Relaxed surfaces of RhIn (Pm-3m)

Miller indices refer to the conventional cell with roughly a = 3.2 Å. A slab's termination, or an adsorbate's site, needn't be the most stable one. Unless it was free, the lattice is the bulk crystal's, which may come from another functional.

A (110) slab (4 In and 4 Rh atoms), relaxed in r2SCAN:
8
Lattice="3.2042 0 0 0 4.5314 0 0 0 21.137" pbc="T T F"
In 1.602 0 7.011
Rh 0 2.266 7.324
Rh 0 0 9.445
In 1.602 2.266 9.459
In 1.602 0 11.678
Rh 0 2.266 11.692
Rh 0 0 13.813
In 1.602 2.266 14.126

A (110) slab with H added as an adsorbate (1 H, 16 In and 16 Rh atoms), relaxed in r2SCAN with the first 16 atoms held:
33
Lattice="6.4083 4.5314 0 -6.4083 4.5314 0 0 0 21.137" pbc="T T F"
In -4.806 4.531 5.761
In -1.602 4.531 5.761
In 1.602 4.531 5.761
In 4.806 4.531 5.761
Rh -3.204 2.266 6.074
Rh 0 2.266 6.074
Rh 3.204 2.266 6.074
Rh 0 6.797 6.074
Rh 0 0 8.195
In -1.602 2.266 8.209
In 1.602 2.266 8.209
Rh -3.204 4.531 8.195
Rh 0 4.531 8.195
Rh 3.204 4.531 8.195
In -1.602 6.797 8.209
In 1.602 6.797 8.209
Rh -0.002 2.268 10.445
Rh 3.207 2.268 10.445
In -4.806 4.531 10.424
In -1.625 4.531 10.439
In 1.602 4.532 10.429
In 4.829 4.531 10.439
Rh -0.003 6.794 10.445
Rh 3.207 6.794 10.445
Rh -6.322 4.529 12.63
Rh -3.291 4.529 12.63
Rh -0.042 4.53 12.561
Rh 3.246 4.53 12.561
In -1.602 2.264 12.916
In 1.602 2.341 12.861
In 1.602 6.719 12.861
In -1.602 6.795 12.916
H -4.806 4.539 13.587

A (110) slab with H added as an adsorbate (1 H, 16 In and 16 Rh atoms), relaxed in r2SCAN with the first 16 atoms held:
33
Lattice="6.4083 4.5314 0 -6.4083 4.5314 0 0 0 21.137" pbc="T T F"
In -4.806 4.531 5.761
In -1.602 4.531 5.761
In 1.602 4.531 5.761
In 4.806 4.531 5.761
Rh -3.204 2.266 6.074
Rh 0 2.266 6.074
Rh 3.204 2.266 6.074
Rh 0 6.797 6.074
Rh 0 0 8.195
In -1.602 2.266 8.209
In 1.602 2.266 8.209
Rh -3.204 4.531 8.195
Rh 0 4.531 8.195
Rh 3.204 4.531 8.195
In -1.602 6.797 8.209
In 1.602 6.797 8.209
Rh 0 2.265 10.449
Rh 3.204 2.29 10.435
In -4.799 4.53 10.428
In -1.609 4.53 10.428
In 1.593 4.53 10.437
In 4.816 4.53 10.437
Rh 0 6.796 10.449
Rh 3.204 6.767 10.436
Rh -6.389 4.531 12.568
Rh -3.204 4.531 12.55
Rh -0.019 4.531 12.568
Rh 3.204 4.529 12.654
In -1.614 2.261 12.892
In 1.614 2.269 12.892
In -1.614 6.8 12.892
In 1.614 6.793 12.892
H 3.204 4.498 14.234

A (110) slab with S added as an adsorbate (16 In, 16 Rh and 1 S atoms), relaxed in r2SCAN with the first 16 atoms held:
33
Lattice="6.4083 4.5314 0 -6.4083 4.5314 0 0 0 21.137" pbc="T T F"
In -4.806 4.531 5.761
In -1.602 4.531 5.761
In 1.602 4.531 5.761
In 4.806 4.531 5.761
Rh -3.204 2.266 6.074
Rh 0 2.266 6.074
Rh 3.204 2.266 6.074
Rh 0 6.797 6.074
Rh 0 0 8.195
In -1.602 2.266 8.209
In 1.602 2.266 8.209
Rh -3.204 4.531 8.195
Rh 0 4.531 8.195
Rh 3.204 4.531 8.195
In -1.602 6.797 8.209
In 1.602 6.797 8.209
Rh -3.185 2.269 10.426
In -4.806 4.53 10.434
In -1.568 4.539 10.419
In 1.602 4.54 10.449
In 4.772 4.539 10.419
Rh -0.019 6.8 10.426
Rh 0.023 2.277 10.476
Rh 3.181 2.277 10.476
Rh -3.093 4.524 12.542
Rh 6.297 4.524 12.542
Rh 0.084 4.696 12.667
Rh 3.12 4.696 12.667
In 1.602 6.975 12.837
In -1.558 2.31 12.915
In -1.646 6.841 12.915
In 1.602 2.002 12.968
S 1.602 4.065 14.343

A (110) slab with S added as an adsorbate (16 In, 16 Rh and 1 S atoms), relaxed in r2SCAN with the first 16 atoms held:
33
Lattice="6.4083 4.5314 0 -6.4083 4.5314 0 0 0 21.137" pbc="T T F"
In -4.806 4.531 5.761
In -1.602 4.531 5.761
In 1.602 4.531 5.761
In 4.806 4.531 5.761
Rh -3.204 2.266 6.074
Rh 0 2.266 6.074
Rh 3.204 2.266 6.074
Rh 0 6.797 6.074
Rh 0 0 8.195
In -1.602 2.266 8.209
In 1.602 2.266 8.209
Rh -3.204 4.531 8.195
Rh 0 4.531 8.195
Rh 3.204 4.531 8.195
In -1.602 6.797 8.209
In 1.602 6.797 8.209
In -4.8 4.537 10.427
In -1.608 4.537 10.427
In 1.607 4.536 10.421
In 4.801 4.536 10.421
Rh -3.204 6.783 10.442
Rh -3.204 2.292 10.501
Rh -0.01 2.271 10.457
Rh 0.01 6.802 10.457
Rh -6.39 4.537 12.547
Rh -0.019 4.537 12.547
Rh 3.204 4.486 12.556
Rh -3.204 4.676 12.624
In -1.555 2.202 12.889
In 1.591 2.304 12.874
In 1.555 6.734 12.889
In -1.591 6.835 12.874
S -3.204 3.294 14.512
